Relaxed structures: Al0.5625Ga0.4375Sb/In0.8125Ga0.1875As0.5Sb0.5 on Al0.5625Ga0.4375Sb(001)

Each layer is strained to the substrate's lattice, and an alloy is one quasirandom cell.

Bulk In0.8125Ga0.1875As0.5Sb0.5, strained in its (001) plane (8 As, 3 Ga, 13 In and 8 Sb atoms), relaxed in r2SCAN+rVV10:
32
Lattice="8.6833 0 0 0 8.6833 0 0 0 12.6145" pbc="T T T"
In 4.367 0.153 0.631
In 8.661 0.017 0.776
In 4.257 4.237 0.755
Ga 0.104 4.309 0.87
As 2.114 4.284 2.31
Sb 6.577 4.31 2.326
Sb 2.21 0.041 2.411
Sb 6.472 0.041 2.456
In 2.22 6.373 3.936
In 2.136 2.299 4.046
In 6.421 6.469 4.059
In 6.544 2.226 4.164
As 4.306 2.21 5.553
As 4.293 6.457 5.581
As 0.034 2.308 5.663
Sb 0.007 6.395 5.68
In 4.271 0.009 7.02
In 0.081 0.122 7.123
In 4.348 4.312 7.128
Ga 8.673 4.224 7.216
As 2.092 4.298 8.541
As 2.2 0.034 8.64
As 6.581 4.202 8.617
Sb 6.496 0.109 8.74
In 2.13 6.478 10.027
In 2.235 2.204 10.148
In 6.562 6.356 10.142
Ga 6.458 2.312 10.233
As 4.416 2.252 11.642
Sb 4.309 6.487 11.74
Sb 8.628 2.287 11.784
Sb 0.047 6.385 11.872

A superlattice of the two layers (13 Al, 12 As, 15 Ga, 20 In and 36 Sb atoms), relaxed in r2SCAN:
96
Lattice="8.6833 0 0 0 8.6833 0 0 0 37.3516" pbc="T T T"
Al 4.316 8.68 0.725
Al 0.023 0.095 0.824
Al 0.008 4.253 0.839
Ga 4.333 4.345 0.813
Sb 2.196 0.01 2.341
Sb 6.487 0.014 2.297
Sb 6.499 4.332 2.336
Sb 2.183 4.336 2.353
Ga 6.508 6.52 3.83
Al 2.192 2.173 3.888
Ga 6.48 2.166 3.858
Ga 2.172 6.512 3.852
Sb 4.354 2.174 5.423
Sb 8.661 2.176 5.377
Sb 4.345 6.509 5.37
Sb 8.676 6.511 5.367
Ga 8.673 4.348 6.903
Ga 4.348 4.355 6.914
Al 4.347 8.67 6.926
Al 8.673 8.681 6.914
Sb 2.169 0 8.447
Sb 2.169 4.345 8.432
Sb 6.51 4.352 8.444
Sb 6.51 8.671 8.463
Al 2.175 2.174 9.983
Al 6.507 2.173 9.985
Al 2.173 6.512 9.982
Ga 6.504 6.504 9.982
Sb 4.343 2.168 11.539
Sb 8.681 2.17 11.516
Sb 4.352 6.516 11.529
Sb 8.669 6.517 11.499
Ga 4.346 4.347 13.049
Al 8.68 4.353 13.033
Al 4.358 8.679 13.102
Al 8.669 8.676 13.052
Sb 6.512 4.344 14.572
Sb 2.173 4.353 14.558
Sb 2.146 8.667 14.594
Sb 6.541 -0.001 14.654
Al 2.144 2.182 16.098
Ga 6.544 2.212 16.143
Ga 2.159 6.495 16.115
Ga 6.53 6.472 16.148
Sb 4.332 2.188 17.575
Sb 4.329 6.505 17.613
Sb 0.017 2.273 17.697
Sb 0.022 6.408 17.681
In 4.342 0.029 19.303
In 4.25 4.324 19.342
In 8.679 8.674 19.296
Ga 0.097 4.348 19.352
As 2.083 4.33 20.852
Sb 6.597 4.332 20.862
Sb 2.163 0.006 21.016
Sb 6.515 0.021 21.02
In 2.187 6.36 22.547
In 2.128 2.317 22.578
In 6.443 6.462 22.633
In 6.547 2.236 22.695
As 4.305 2.216 24.088
As 4.3 6.454 24.138
As 0.031 2.317 24.21
Sb 8.677 6.392 24.288
In 4.279 0.014 25.572
In 0.079 0.139 25.689
In 4.349 4.307 25.684
Ga 8.671 4.214 25.787
As 2.093 4.296 27.101
As 2.206 0.037 27.196
As 6.58 4.196 27.18
Sb 6.496 0.112 27.31
In 2.129 6.478 28.586
In 2.231 2.205 28.707
In 6.569 6.348 28.707
Ga 6.46 2.316 28.8
As 4.413 2.271 30.189
Sb 4.31 6.471 30.296
Sb 8.629 2.284 30.354
Sb 0.053 6.377 30.446
In 4.38 0.162 31.753
In 4.255 4.23 31.948
In 8.657 0.013 31.964
Ga 0.118 4.299 32.067
Sb 2.245 0.055 33.54
As 2.125 4.267 33.528
Sb 6.58 4.297 33.518
Sb 6.442 0.048 33.609
In 2.266 6.411 35.08
In 6.386 6.481 35.211
In 2.169 2.251 35.252
In 6.515 2.207 35.35
As 0.026 2.183 36.836
As 4.316 2.207 36.83
Sb 0.02 6.51 36.758
As 4.293 6.474 36.799
